Relaxed structures: Cu2MoBr6

Biaxial strain was applied to Cu2MoBr6 in the (0001) plane. Positive strain is tensile. Indices refer to the conventional cell of the ordered crystal (R-3). The atoms and the rest of the lattice relaxed, so that the only stress is the imposed one.

Cu2MoBr6 (R-3), spin-polarized, relaxed in HSE06+D3(BJ):
{"group": "R-3", "cell": {"a": 6.514, "c": 17.995}, "sites": [["Br", "18f", 0.0067, 0.6404, 0.749], ["Cu", "6c", 0, 0, 0.2552], ["Mo", "3a", 0, 0, 0]]}

Cu2MoBr6 (R-3), -2.4% biaxial strain in the (0001) plane, spin-polarized, relaxed in r2SCAN+D3(BJ):
{"group": "R-3", "cell": {"a": 6.41, "c": 18.765}, "sites": [["Br", "18f", 0.0018, 0.363, 0.7488], ["Cu", "6c", 0, 0, 0.2554], ["Mo", "3a", 0, 0, 0]]}

Cu2MoBr6 (R-3), -2.4% biaxial strain in the (0001) plane, spin-polarized, relaxed in rVV10:
{"group": "R-3", "cell": {"a": 6.47, "c": 18.831}, "sites": [["Br", "18f", 0.0007, 0.6351, 0.2506], ["Cu", "6c", 0, 0, 0.2519], ["Mo", "3a", 0, 0, 0]]}

Cu2MoBr6 (R-3), -2.4% biaxial strain in the (0001) plane, spin-polarized, relaxed in HSE06+D3(BJ):
{"group": "R-3", "cell": {"a": 6.358, "c": 18.232}, "sites": [["Br", "18f", 0.0002, 0.3683, 0.7493], ["Cu", "6c", 0, 0, 0.2537], ["Mo", "3a", 0, 0, 0]]}

Cu2MoBr6 (R-3), -1.2% biaxial strain in the (0001) plane, spin-polarized, relaxed in r2SCAN+D3(BJ):
{"group": "R-3", "cell": {"a": 6.488, "c": 18.63}, "sites": [["Br", "18f", 0.0051, 0.3617, 0.7487], ["Cu", "6c", 0, 0, 0.2559], ["Mo", "3a", 0, 0, 0]]}

Cu2MoBr6 (R-3), -1.2% biaxial strain in the (0001) plane, spin-polarized, relaxed in rVV10:
{"group": "R-3", "cell": {"a": 6.55, "c": 18.673}, "sites": [["Br", "18f", 0.0024, 0.3636, 0.7493], ["Cu", "6c", 0, 0, 0.2527], ["Mo", "3a", 0, 0, 0]]}

Cu2MoBr6 (R-3), -1.2% biaxial strain in the (0001) plane, spin-polarized, relaxed in HSE06+D3(BJ):
{"group": "R-3", "cell": {"a": 6.436, "c": 18.105}, "sites": [["Br", "18f", 0.0032, 0.6359, 0.7492], ["Cu", "6c", 0, 0, 0.2544], ["Mo", "3a", 0, 0, 0]]}

Cu2MoBr6 (R-3), +1.2% biaxial strain in the (0001) plane, spin-polarized, relaxed in r2SCAN+D3(BJ):
{"group": "R-3", "cell": {"a": 6.646, "c": 18.413}, "sites": [["Br", "18f", 0.013, 0.6536, 0.7484], ["Cu", "6c", 0, 0, 0.2574], ["Mo", "3a", 0, 0, 0]]}

Cu2MoBr6 (R-3), +1.2% biaxial strain in the (0001) plane, spin-polarized, relaxed in rVV10:
{"group": "R-3", "cell": {"a": 6.709, "c": 18.4}, "sites": [["Br", "18f", 0.0099, 0.6486, 0.7492], ["Cu", "6c", 0, 0, 0.2545], ["Mo", "3a", 0, 0, 0]]}

Cu2MoBr6 (R-3), +1.2% biaxial strain in the (0001) plane, spin-polarized, relaxed in HSE06+D3(BJ):
{"group": "R-3", "cell": {"a": 6.592, "c": 17.884}, "sites": [["Br", "18f", 0.0106, 0.3655, 0.7489], ["Cu", "6c", 0, 0, 0.2559], ["Mo", "3a", 0, 0, 0]]}

Cu2MoBr6 (R-3), +2.4% biaxial strain in the (0001) plane, spin-polarized, relaxed in r2SCAN+D3(BJ):
{"group": "R-3", "cell": {"a": 6.725, "c": 18.332}, "sites": [["Br", "18f", 0.0075, 0.3157, 0.0815], ["Cu", "6c", 0, 0, 0.2582], ["Mo", "3a", 0, 0, 0]]}

Cu2MoBr6 (R-3), +2.4% biaxial strain in the (0001) plane, spin-polarized, relaxed in rVV10:
{"group": "R-3", "cell": {"a": 6.788, "c": 18.284}, "sites": [["Br", "18f", 0.0126, 0.319, 0.0824], ["Cu", "6c", 0, 0, 0.2557], ["Mo", "3a", 0, 0, 0]]}

Cu2MoBr6 (R-3), +2.4% biaxial strain in the (0001) plane, spin-polarized, relaxed in HSE06+D3(BJ):
{"group": "R-3", "cell": {"a": 6.67, "c": 17.797}, "sites": [["Br", "18f", 0.0148, 0.6501, 0.7488], ["Cu", "6c", 0, 0, 0.2567], ["Mo", "3a", 0, 0, 0]]}

Cu2MoBr6 (R-3), +2.4% biaxial strain in the (0001) plane, other dimensions held, spin-polarized, relaxed in r2SCAN+D3(BJ):
{"group": "R-3", "cell": {"a": 6.725, "c": 18.511}, "sites": [["Br", "18f", 0.0069, 0.3151, 0.0811], ["Cu", "6c", 0, 0, 0.259], ["Mo", "3a", 0, 0, 0]]}

Cu2MoBr6 (R-3), +2.4% biaxial strain in the (0001) plane, other dimensions held, spin-polarized, relaxed in rVV10:
{"group": "R-3", "cell": {"a": 6.788, "c": 18.529}, "sites": [["Br", "18f", 0.0119, 0.318, 0.0819], ["Cu", "6c", 0, 0, 0.2564], ["Mo", "3a", 0, 0, 0]]}

Cu2MoBr6 (R-3), +2.4% biaxial strain in the (0001) plane, other dimensions held, spin-polarized, relaxed in HSE06+D3(BJ):
{"group": "R-3", "cell": {"a": 6.67, "c": 17.987}, "sites": [["Br", "18f", 0.0154, 0.6505, 0.7483], ["Cu", "6c", 0, 0, 0.2572], ["Mo", "3a", 0, 0, 0]]}
